Relaxed structures from a DFT study of Ta on Cu's site at the 1/2⟨110⟩ edge dislocation in Cu (Fm-3m)

They can include metastable forms and reference structures, such as a clean host or a free molecule. Learned potentials proposed many of the starting structures, and made any amorphous part.

The defect in the dipole's cell (Cu743Ta), relaxed in PBEsol with the first 504 atoms held:
744
Lattice="39.2928 0 0 0.0652 24.6673 2.1821 0 0 8.7284" pbc="T T T"
Cu 5.089 1.185 0.643
Cu 7.713 1.241 0.63
Cu 12.999 1.242 0.629
Cu 15.63 1.194 0.639
Cu 10.354 1.254 0.627
Cu 18.799 7.198 0.646
Cu 36.534 0.855 0.705
Cu 39.145 0.963 0.687
Cu 2.47 1.083 0.664
Cu 4.413 7.314 0.707
Cu 16.393 7.328 0.745
Cu 6.801 7.376 0.841
Cu 14.007 7.36 0.882
Cu 9.194 7.347 0.952
Cu 11.606 7.337 0.968
Cu 11.69 3.262 1.247
Cu 1.09 3.043 1.344
Cu 3.714 3.163 1.313
Cu 6.355 3.248 1.277
Cu 14.358 3.248 1.267
Cu 17.007 3.177 1.303
Cu 9.016 3.266 1.251
Cu 25.071 9.005 1.345
Cu 27.552 8.967 1.328
Cu 30.038 8.955 1.322
Cu 32.524 8.962 1.328
Cu 35.009 8.998 1.342
Cu 35.184 2.846 1.381
Cu 37.776 2.931 1.367
Cu 22.6 9.085 1.366
Cu 37.483 9.075 1.36
Cu 0.648 9.191 1.385
Cu 20.147 9.207 1.397
Cu 3.089 9.328 1.43
Cu 17.708 9.346 1.448
Cu 34.923 15.206 1.37
Cu 37.361 15.303 1.44
Cu 5.526 9.432 1.498
Cu 15.269 9.433 1.52
Cu 0.508 15.44 1.487
Cu 2.964 15.559 1.514
Cu 5.437 15.64 1.531
Cu 15.375 15.643 1.532
Cu 7.921 15.679 1.546
Cu 12.893 15.679 1.548
Cu 10.399 9.442 1.607
Cu 12.832 9.444 1.587
Cu 7.966 9.455 1.571
Cu 10.407 15.689 1.554
Cu 10.356 5.27 1.825
Cu 13.034 5.269 1.841
Cu 4.961 5.233 1.935
Cu 15.742 5.24 1.909
Cu 7.671 5.276 1.856
Cu 38.989 5.01 2.039
Cu 2.3 5.124 2.001
Cu 18.425 5.138 1.986
Cu 33.853 4.858 2.071
Cu 36.414 4.918 2.061
Cu 28.811 11.034 2.053
Cu 31.277 11.031 2.054
Cu 33.744 11.046 2.075
Cu 23.883 11.112 2.106
Cu 26.346 11.054 2.075
Cu 36.209 11.102 2.103
Cu 21.429 11.22 2.137
Cu 38.665 11.208 2.132
Cu 1.818 11.341 2.164
Cu 18.982 11.357 2.171
Cu 4.266 11.46 2.203
Cu 6.72 11.522 2.248
Cu 16.533 11.468 2.212
Cu 36.041 17.319 2.158
Cu 38.456 17.451 2.243
Cu 37.963 23.549 2.213
Cu 1.288 23.669 2.191
Cu 3.9 23.779 2.171
Cu 6.506 23.856 2.16
Cu 9.114 23.892 2.158
Cu 11.727 23.894 2.159
Cu 14.338 23.862 2.16
Cu 9.175 11.532 2.286
Cu 11.625 11.528 2.291
Cu 14.078 11.518 2.26
Cu 1.626 17.575 2.27
Cu 4.123 17.67 2.273
Cu 6.636 17.729 2.274
Cu 14.188 17.732 2.275
Cu 9.154 17.755 2.276
Cu 11.671 17.755 2.277
Cu 3.779 1.138 2.835
Cu 6.399 1.22 2.817
Cu 14.316 1.224 2.814
Cu 16.941 1.15 2.831
Cu 9.031 1.251 2.81
Cu 11.678 1.251 2.809
Cu 24.998 6.94 2.784
Cu 27.512 6.899 2.781
Cu 30.03 6.886 2.78
Cu 32.547 6.896 2.782
Cu 35.064 6.934 2.784
Cu 22.495 7.017 2.787
Cu 37.572 7.008 2.784
Cu 0.765 7.115 2.794
Cu 20.02 7.13 2.805
Cu 3.209 7.248 2.841
Cu 32.5 13.112 2.784
Cu 34.956 13.138 2.828
Cu 35.231 0.814 2.894
Cu 37.838 0.906 2.879
Cu 1.16 1.023 2.858
Cu 17.591 7.269 2.869
Cu 37.408 13.226 2.871
Cu 0.561 13.357 2.907
Cu 3.01 13.484 2.937
Cu 17.794 13.494 2.938
Cu 5.608 7.36 2.953
Cu 15.2 7.36 2.996
Cu 5.47 13.57 2.965
Cu 7.936 13.607 2.993
Cu 10.403 13.612 3.007
Cu 12.869 13.604 2.997
Cu 15.334 13.572 2.97
Cu 0.148 19.567 3.039
Cu 2.738 19.674 3.008
Cu 5.306 19.753 2.991
Cu 7.864 19.8 2.985
Cu 10.417 19.815 2.985
Cu 12.971 19.803 2.987
Cu 15.529 19.76 2.993
Cu 12.81 7.347 3.118
Cu 7.995 7.365 3.088
Cu 36.807 19.45 3.092
Cu 10.399 7.336 3.155
Cu 7.683 3.263 3.444
Cu 10.353 3.264 3.428
Cu 13.026 3.259 3.437
Cu 39.077 2.984 3.539
Cu 2.4 3.104 3.512
Cu 5.032 3.214 3.477
Cu 15.685 3.222 3.467
Cu 23.833 9.04 3.537
Cu 26.311 8.982 3.518
Cu 28.795 8.958 3.506
Cu 31.281 8.956 3.506
Cu 33.767 8.975 3.517
Cu 36.248 9.031 3.533
Cu 36.479 2.884 3.558
Cu 21.371 9.142 3.562
Cu 38.715 9.129 3.553
Cu 1.87 9.259 3.587
Cu 18.926 9.278 3.602
Cu 4.307 9.389 3.643
Cu 36.143 15.245 3.589
Cu 38.58 15.371 3.648
Cu 14.05 9.445 3.74
Cu 16.489 9.4 3.664
Cu 6.747 9.452 3.719
Cu 1.733 15.503 3.684
Cu 4.199 15.605 3.705
Cu 16.613 15.611 3.704
Cu 6.678 15.664 3.721
Cu 9.164 15.687 3.733
Cu 11.65 15.686 3.735
Cu 14.135 15.665 3.723
Cu 38.032 21.527 3.731
Cu 1.356 21.648 3.703
Cu 3.956 21.751 3.683
Cu 6.545 21.821 3.673
Cu 14.296 21.827 3.674
Cu 9.128 21.856 3.671
Cu 11.711 21.858 3.672
Cu 9.183 9.448 3.778
Cu 11.615 9.441 3.786
Cu 9.018 5.274 4.016
Cu 11.693 5.269 4.009
Cu 17.093 5.196 4.133
Cu 6.315 5.265 4.074
Cu 14.385 5.262 4.051
Cu 35.132 4.884 4.25
Cu 37.699 4.961 4.234
Cu 0.993 5.065 4.204
Cu 19.741 5.077 4.194
Cu 3.622 5.183 4.154
Cu 27.579 11.041 4.244
Cu 30.044 11.031 4.232
Cu 32.511 11.035 4.245
Cu 32.575 4.841 4.255
Cu 25.114 11.077 4.273
Cu 34.978 11.068 4.271
Cu 37.438 11.149 4.3
Cu 22.654 11.16 4.304
Cu 0.595 11.273 4.329
Cu 20.205 11.288 4.336
Cu 5.203 23.822 4.347
Cu 15.642 23.831 4.346
Cu 7.809 23.879 4.34
Cu 10.42 23.897 4.341
Cu 13.033 23.882 4.341
Cu 3.041 11.406 4.365
Cu 17.758 11.419 4.373
Cu 5.492 11.499 4.407
Cu 15.305 11.501 4.418
Cu 37.243 17.382 4.391
Cu 0.389 17.517 4.444
Cu 36.653 23.495 4.406
Cu 39.272 23.609 4.384
Cu 2.595 23.727 4.363
Cu 7.948 11.531 4.452
Cu 10.4 11.53 4.475
Cu 12.851 11.526 4.461
Cu 2.872 17.626 4.455
Cu 5.379 17.704 4.455
Cu 7.895 17.745 4.457
Cu 12.93 17.747 4.459
Cu 15.445 17.709 4.456
Cu 10.413 17.758 4.459
Cu 2.47 1.083 5.029
Cu 5.089 1.185 5.007
Cu 7.713 1.241 4.994
Cu 12.999 1.242 4.993
Cu 15.63 1.194 5.003
Cu 10.354 1.254 4.991
Cu 26.254 6.915 4.964
Cu 28.771 6.889 4.962
Cu 31.288 6.888 4.963
Cu 33.806 6.911 4.966
Cu 23.744 6.974 4.967
Cu 36.32 6.966 4.966
Cu 21.253 7.069 4.975
Cu 38.819 7.058 4.969
Cu 1.993 7.179 4.992
Cu 18.799 7.198 5.011
Cu 33.728 13.119 4.987
Cu 36.183 13.174 5.033
Cu 36.534 0.855 5.07
Cu 39.145 0.963 5.051
Cu 4.413 7.314 5.071
Cu 16.393 7.328 5.109
Cu 38.631 13.289 5.072
Cu 1.784 13.423 5.105
Cu 19.02 13.436 5.105
Cu 4.239 13.533 5.133
Cu 16.565 13.54 5.136
Cu 6.801 7.376 5.206
Cu 14.007 7.36 5.246
Cu 6.703 13.594 5.162
Cu 9.17 13.612 5.185
Cu 11.636 13.61 5.187
Cu 14.101 13.593 5.167
Cu 38.132 19.508 5.243
Cu 1.447 19.623 5.204
Cu 4.023 19.717 5.18
Cu 6.586 19.781 5.169
Cu 9.141 19.811 5.166
Cu 11.694 19.812 5.167
Cu 14.249 19.785 5.171
Cu 9.194 7.347 5.316
Cu 11.606 7.337 5.332
Cu 6.355 3.248 5.641
Cu 14.358 3.248 5.632
Cu 9.016 3.266 5.615
Cu 11.69 3.262 5.612
Cu 35.184 2.846 5.746
Cu 37.776 2.931 5.731
Cu 1.09 3.043 5.708
Cu 3.714 3.163 5.677
Cu 17.007 3.177 5.668
Cu 25.071 9.005 5.709
Cu 27.552 8.967 5.693
Cu 30.038 8.955 5.686
Cu 32.524 8.962 5.692
Cu 35.009 8.998 5.707
Cu 22.6 9.085 5.73
Cu 37.483 9.075 5.724
Cu 34.923 15.206 5.734
Cu 0.648 9.191 5.75
Cu 20.147 9.207 5.761
Cu 3.089 9.328 5.794
Cu 17.708 9.346 5.812
Cu 37.361 15.303 5.804
Cu 5.526 9.432 5.862
Cu 15.269 9.433 5.884
Cu 7.966 9.455 5.936
Cu 0.508 15.44 5.851
Cu 2.964 15.559 5.878
Cu 5.437 15.64 5.896
Cu 15.375 15.643 5.896
Cu 7.921 15.679 5.91
Cu 10.407 15.689 5.918
Cu 12.893 15.679 5.912
Cu 36.717 21.469 5.93
Cu 39.343 21.589 5.898
Cu 2.658 21.703 5.874
Cu 5.251 21.791 5.859
Cu 7.837 21.843 5.854
Cu 13.003 21.847 5.855
Cu 15.589 21.798 5.86
Cu 10.42 21.861 5.854
Cu 10.399 9.442 5.971
Cu 12.832 9.444 5.951
Cu 7.671 5.276 6.22
Cu 10.356 5.27 6.189
Cu 13.034 5.268 6.205
Cu 18.425 5.138 6.35
Cu 4.961 5.233 6.299
Cu 15.742 5.24 6.273
Cu 33.853 4.858 6.435
Cu 36.414 4.918 6.425
Cu 38.989 5.01 6.403
Cu 2.3 5.124 6.365
Cu 28.811 11.034 6.417
Cu 31.277 11.031 6.418
Cu 33.744 11.046 6.439
Cu 26.346 11.054 6.439
Cu 23.883 11.112 6.471
Cu 36.209 11.102 6.468
Cu 21.429 11.22 6.501
Cu 38.665 11.208 6.496
Cu 1.818 11.341 6.528
Cu 18.982 11.357 6.535
Cu 36.041 17.319 6.522
Cu 3.9 23.779 6.536
Cu 6.506 23.856 6.524
Cu 9.114 23.892 6.523
Cu 11.727 23.894 6.523
Cu 14.338 23.862 6.525
Cu 4.266 11.46 6.567
Cu 6.72 11.522 6.612
Cu 9.175 11.532 6.65
Cu 14.078 11.518 6.624
Cu 16.533 11.468 6.577
Cu 38.456 17.451 6.607
Cu 1.626 17.575 6.634
Cu 4.123 17.67 6.637
Cu 6.636 17.729 6.638
Cu 14.188 17.732 6.639
Cu 9.154 17.755 6.641
Cu 11.671 17.755 6.642
Cu 37.963 23.549 6.577
Cu 1.288 23.669 6.555
Cu 11.625 11.528 6.655
Cu 24.998 6.94 7.148
Cu 27.512 6.899 7.145
Cu 30.03 6.886 7.144
Cu 32.547 6.896 7.146
Cu 35.064 6.934 7.148
Cu 37.572 7.008 7.148
Cu 32.5 13.112 7.148
Cu 37.838 0.906 7.243
Cu 1.16 1.023 7.222
Cu 3.779 1.138 7.199
Cu 6.399 1.22 7.181
Cu 14.316 1.224 7.178
Cu 16.941 1.15 7.195
Cu 9.031 1.251 7.173
Cu 11.678 1.251 7.173
Cu 22.495 7.017 7.151
Cu 0.765 7.115 7.157
Cu 20.02 7.13 7.168
Cu 3.209 7.248 7.204
Cu 17.591 7.269 7.233
Cu 34.956 13.138 7.192
Cu 37.408 13.226 7.235
Cu 35.231 0.814 7.258
Cu 5.608 7.36 7.316
Cu 0.561 13.357 7.271
Cu 3.01 13.484 7.302
Cu 17.794 13.494 7.303
Cu 5.47 13.57 7.33
Cu 15.334 13.572 7.334
Cu 7.864 19.8 7.349
Cu 10.417 19.815 7.349
Cu 15.2 7.36 7.36
Cu 7.936 13.607 7.357
Cu 10.403 13.612 7.371
Cu 12.869 13.604 7.362
Cu 0.148 19.567 7.403
Cu 2.738 19.674 7.372
Cu 5.306 19.753 7.355
Cu 12.971 19.803 7.351
Cu 15.529 19.76 7.357
Cu 10.399 7.336 7.519
Cu 12.809 7.347 7.482
Cu 7.995 7.365 7.452
Cu 36.807 19.45 7.456
Cu 5.032 3.214 7.841
Cu 15.685 3.222 7.83
Cu 7.683 3.263 7.808
Cu 10.353 3.264 7.792
Cu 13.026 3.259 7.801
Cu 36.479 2.884 7.921
Cu 39.077 2.984 7.902
Cu 2.4 3.104 7.875
Cu 23.833 9.04 7.901
Cu 26.311 8.982 7.882
Cu 28.795 8.958 7.869
Cu 31.281 8.956 7.869
Cu 33.767 8.975 7.881
Cu 36.248 9.031 7.896
Cu 21.371 9.142 7.926
Cu 38.715 9.129 7.917
Cu 1.87 9.259 7.951
Cu 18.926 9.278 7.965
Cu 4.307 9.389 8.007
Cu 16.489 9.4 8.028
Cu 36.143 15.245 7.954
Cu 38.58 15.371 8.013
Cu 1.733 15.503 8.049
Cu 3.956 21.751 8.048
Cu 6.545 21.821 8.037
Cu 14.296 21.827 8.038
Cu 9.128 21.856 8.036
Cu 11.711 21.858 8.036
Cu 9.183 9.448 8.142
Cu 14.05 9.445 8.104
Cu 6.747 9.452 8.083
Cu 4.199 15.605 8.07
Cu 16.613 15.611 8.069
Cu 6.678 15.664 8.086
Cu 9.164 15.687 8.098
Cu 11.65 15.686 8.099
Cu 14.135 15.665 8.088
Cu 38.032 21.527 8.095
Cu 1.356 21.648 8.067
Cu 11.615 9.441 8.15
Cu 6.315 5.265 8.438
Cu 9.018 5.274 8.38
Cu 11.693 5.269 8.373
Cu 14.385 5.262 8.414
Cu 3.622 5.183 8.518
Cu 17.093 5.196 8.497
Cu 32.575 4.841 8.619
Cu 35.132 4.884 8.613
Cu 37.699 4.961 8.597
Cu 0.993 5.065 8.568
Cu 19.741 5.077 8.558
Cu 27.579 11.041 8.608
Cu 30.044 11.031 8.596
Cu 32.511 11.035 8.608
Cu 25.114 11.077 8.637
Cu 34.978 11.068 8.635
Cu 37.438 11.149 8.663
Cu 22.654 11.16 8.668
Cu 0.595 11.273 8.693
Cu 20.205 11.288 8.699
Cu 3.041 11.406 8.729
Cu 17.758 11.419 8.737
Cu 39.272 23.609 8.749
Cu 2.595 23.727 8.727
Cu 5.203 23.822 8.711
Cu 15.642 23.831 8.711
Cu 7.809 23.879 8.705
Cu 10.42 23.897 8.706
Cu 13.033 23.882 8.706
Cu 5.492 11.499 8.771
Cu 7.948 11.531 8.816
Cu 10.4 11.53 8.839
Cu 12.851 11.526 8.825
Cu 15.305 11.501 8.782
Cu 37.243 17.382 8.756
Cu 0.389 17.517 8.809
Cu 2.872 17.626 8.82
Cu 5.379 17.704 8.82
Cu 7.895 17.745 8.822
Cu 12.93 17.747 8.823
Cu 15.445 17.709 8.821
Cu 10.413 17.758 8.824
Cu 36.653 23.495 8.771
Cu 26.254 6.915 9.328
Cu 28.771 6.889 9.326
Cu 31.288 6.888 9.327
Cu 33.806 6.911 9.329
Cu 23.744 6.974 9.331
Cu 36.32 6.966 9.33
Cu 21.253 7.069 9.338
Cu 38.819 7.058 9.332
Cu 1.993 7.179 9.356
Cu 33.728 13.119 9.352
Cu 36.183 13.174 9.398
Cu 38.631 13.289 9.437
Cu 1.784 13.423 9.47
Cu 19.02 13.436 9.47
Cu 4.239 13.533 9.498
Cu 16.565 13.54 9.501
Cu 6.703 13.594 9.527
Cu 9.17 13.612 9.549
Cu 14.101 13.593 9.532
Cu 4.023 19.717 9.545
Cu 6.586 19.781 9.534
Cu 9.141 19.811 9.531
Cu 11.694 19.812 9.532
Cu 14.249 19.785 9.536
Cu 11.636 13.61 9.552
Cu 38.132 19.508 9.608
Cu 1.447 19.623 9.568
Cu 2.658 21.703 10.239
Cu 5.251 21.791 10.224
Cu 7.837 21.843 10.218
Cu 13.003 21.847 10.22
Cu 15.589 21.798 10.224
Cu 10.42 21.861 10.219
Cu 36.717 21.469 10.295
Cu 39.343 21.589 10.263
Cu 26.097 0.801 0.701
Cu 28.732 0.78 0.716
Cu 31.327 0.756 0.715
Cu 33.931 0.784 0.716
Cu 23.464 0.892 0.703
Cu 20.865 0.98 0.681
Cu 18.25 1.098 0.66
Cu 19.636 3.059 1.338
Cu 27.433 2.804 1.377
Cu 30.027 2.799 1.386
Cu 32.601 2.799 1.386
Cu 24.846 2.856 1.372
Cu 22.24 2.955 1.363
Cu 25.181 15.204 1.368
Cu 22.741 15.304 1.438
Cu 20.303 15.45 1.483
Cu 17.847 15.567 1.511
Cu 28.856 17.287 1.916
Cu 31.261 17.291 1.924
Cu 21.04 5.026 2.033
Cu 26.451 17.272 2.007
Cu 33.654 17.265 2.027
Cu 28.744 4.835 2.069
Cu 31.301 4.838 2.075
Cu 23.626 4.927 2.053
Cu 26.189 4.868 2.062
Cu 24.063 17.301 2.16
Cu 21.653 17.459 2.238
Cu 30.098 23.398 2.246
Cu 32.729 23.404 2.247
Cu 24.764 23.502 2.241
Cu 35.348 23.453 2.234
Cu 22.163 23.567 2.209
Cu 19.552 23.686 2.189
Cu 16.943 23.792 2.171
Cu 19.192 17.585 2.266
Cu 16.698 17.676 2.271
Cu 27.474 23.447 2.253
Cu 25.143 13.143 2.829
Cu 27.597 13.118 2.784
Cu 30.048 13.112 2.765
Cu 24.79 0.819 2.876
Cu 27.403 0.764 2.881
Cu 30.022 0.752 2.896
Cu 32.63 0.765 2.901
Cu 22.173 0.92 2.873
Cu 19.558 1.039 2.856
Cu 22.689 13.233 2.872
Cu 20.243 13.368 2.907
Cu 20.682 19.578 3.036
Cu 18.092 19.684 3.007
Cu 23.332 19.451 3.1
Cu 26.058 19.347 3.223
Cu 28.76 19.367 3.24
Cu 31.429 19.366 3.225
Cu 34.119 19.374 3.168
Cu 26.14 2.828 3.549
Cu 23.549 2.894 3.547
Cu 20.945 2.997 3.534
Cu 18.322 3.121 3.504
Cu 26.399 15.198 3.51
Cu 28.834 15.2 3.46
Cu 31.267 15.193 3.461
Cu 33.704 15.188 3.515
Cu 28.725 2.79 3.561
Cu 31.31 2.788 3.568
Cu 33.894 2.819 3.567
Cu 23.958 15.242 3.591
Cu 21.522 15.378 3.644
Cu 19.078 15.514 3.681
Cu 22.082 21.538 3.719
Cu 19.476 21.661 3.704
Cu 16.882 21.761 3.683
Cu 24.712 21.424 3.817
Cu 27.442 21.385 3.844
Cu 30.11 21.381 3.799
Cu 32.76 21.38 3.801
Cu 35.403 21.423 3.765
Cu 27.64 17.295 4.137
Cu 30.053 17.304 4.087
Cu 32.46 17.276 4.147
Cu 27.467 4.844 4.25
Cu 24.909 4.889 4.243
Cu 22.338 4.971 4.226
Cu 30.021 4.831 4.253
Cu 25.247 17.264 4.276
Cu 34.846 17.277 4.277
Cu 22.858 17.384 4.388
Cu 20.426 17.527 4.438
Cu 26.116 23.419 4.397
Cu 28.78 23.402 4.428
Cu 31.415 23.397 4.432
Cu 34.04 23.422 4.424
Cu 23.47 23.51 4.404
Cu 20.858 23.625 4.382
Cu 18.247 23.741 4.361
Cu 17.947 17.635 4.451
Cu 26.097 0.798 5.046
Cu 20.871 0.975 5.047
Cu 18.249 1.098 5.025
Cu 26.37 13.128 4.985
Cu 28.823 13.114 4.951
Cu 31.274 13.111 4.952
Cu 23.915 13.179 5.034
Cu 28.706 0.753 5.07
Cu 31.323 0.752 5.081
Cu 33.931 0.785 5.081
Cu 23.488 0.864 5.057
Cu 21.466 13.299 5.073
Cu 21.987 19.514 5.235
Cu 19.378 19.633 5.199
Cu 16.807 19.726 5.18
Cu 24.686 19.403 5.349
Cu 35.471 19.402 5.31
Cu 27.417 19.379 5.429
Cu 30.096 19.368 5.413
Cu 32.772 19.364 5.384
Cu 30.051 15.2 5.634
Cu 27.431 2.8 5.739
Cu 30.016 2.784 5.745
Cu 32.6 2.799 5.75
Cu 22.251 2.941 5.723
Cu 24.847 2.852 5.734
Cu 19.637 3.058 5.701
Cu 25.179 15.204 5.737
Cu 27.617 15.196 5.661
Cu 32.484 15.187 5.664
Cu 22.74 15.307 5.803
Cu 20.302 15.451 5.847
Cu 17.847 15.567 5.875
Cu 23.373 21.475 5.927
Cu 20.781 21.6 5.893
Cu 18.176 21.715 5.873
Cu 26.074 21.395 5.968
Cu 28.799 21.384 5.985
Cu 31.43 21.378 5.988
Cu 34.085 21.392 5.965
Cu 28.847 17.301 6.274
Cu 31.26 17.292 6.287
Cu 28.744 4.833 6.433
Cu 31.298 4.832 6.436
Cu 23.627 4.925 6.417
Cu 26.189 4.865 6.428
Cu 21.044 5.02 6.394
Cu 26.444 17.293 6.37
Cu 33.653 17.266 6.39
Cu 24.058 17.316 6.517
Cu 16.944 23.791 6.535
Cu 21.648 17.459 6.604
Cu 19.189 17.584 6.629
Cu 16.697 17.675 6.636
Cu 27.443 23.403 6.582
Cu 30.092 23.395 6.613
Cu 32.729 23.403 6.612
Cu 24.796 23.455 6.572
Cu 35.348 23.453 6.599
Cu 22.171 23.562 6.575
Cu 19.553 23.685 6.553
Cu 27.597 13.113 7.147
Cu 30.05 13.108 7.128
Cu 24.791 0.828 7.243
Cu 27.403 0.773 7.249
Cu 22.18 0.917 7.235
Cu 19.559 1.039 7.216
Cu 25.142 13.14 7.194
Cu 22.689 13.233 7.237
Cu 30.016 0.749 7.257
Cu 32.629 0.764 7.262
Cu 20.243 13.368 7.271
Cu 23.285 19.448 7.438
Cu 20.669 19.576 7.396
Cu 18.089 19.683 7.37
Cu 34.122 19.373 7.533
Cu 26.058 19.383 7.599
Cu 28.778 19.363 7.594
Cu 31.435 19.365 7.585
Cu 28.84 15.187 7.818
Cu 31.269 15.192 7.825
Cu 26.14 2.829 7.919
Cu 28.725 2.791 7.925
Cu 31.309 2.788 7.929
Cu 33.892 2.819 7.931
Cu 23.55 2.895 7.912
Cu 20.945 2.998 7.895
Cu 18.323 3.121 7.868
Cu 26.401 15.19 7.868
Cu 33.705 15.187 7.879
Cu 23.959 15.244 7.951
Cu 21.521 15.376 8.009
Cu 19.077 15.514 8.045
Cu 16.882 21.761 8.048
Cu 24.702 21.417 8.077
Cu 27.452 21.381 8.107
Cu 35.403 21.423 8.131
Cu 22.075 21.538 8.099
Cu 19.475 21.661 8.061
Cu 30.11 21.378 8.183
Cu 32.761 21.379 8.157
Cu 27.65 17.262 8.481
Cu 30.055 17.3 8.452
Cu 32.461 17.275 8.512
Cu 27.468 4.846 8.614
Cu 30.021 4.831 8.616
Cu 24.909 4.891 8.607
Cu 22.338 4.97 8.589
Cu 25.261 17.26 8.623
Cu 34.847 17.277 8.641
Cu 26.118 23.447 8.746
Cu 20.864 23.623 8.745
Cu 18.249 23.74 8.726
Cu 22.862 17.379 8.752
Cu 20.426 17.525 8.803
Cu 17.948 17.635 8.816
Cu 28.763 23.396 8.785
Cu 31.409 23.395 8.794
Cu 34.038 23.421 8.789
Cu 23.487 23.504 8.76
Cu 26.371 13.124 9.349
Cu 28.823 13.113 9.316
Cu 31.276 13.106 9.317
Cu 23.915 13.18 9.397
Cu 21.466 13.298 9.437
Cu 16.807 19.726 9.545
Cu 24.578 19.356 9.646
Cu 21.967 19.514 9.603
Cu 19.377 19.633 9.565
Cu 32.774 19.363 9.748
Cu 35.472 19.402 9.674
Cu 27.487 19.315 9.761
Cu 30.112 19.367 9.782
Cu 27.619 15.192 10.023
Cu 30.054 15.19 9.998
Cu 32.485 15.187 10.028
Cu 18.173 21.715 10.237
Ta 26.07 21.371 10.32
Cu 34.086 21.392 10.329
Cu 23.386 21.478 10.292
Cu 20.761 21.603 10.26
Cu 28.774 21.382 10.355
Cu 31.448 21.379 10.352
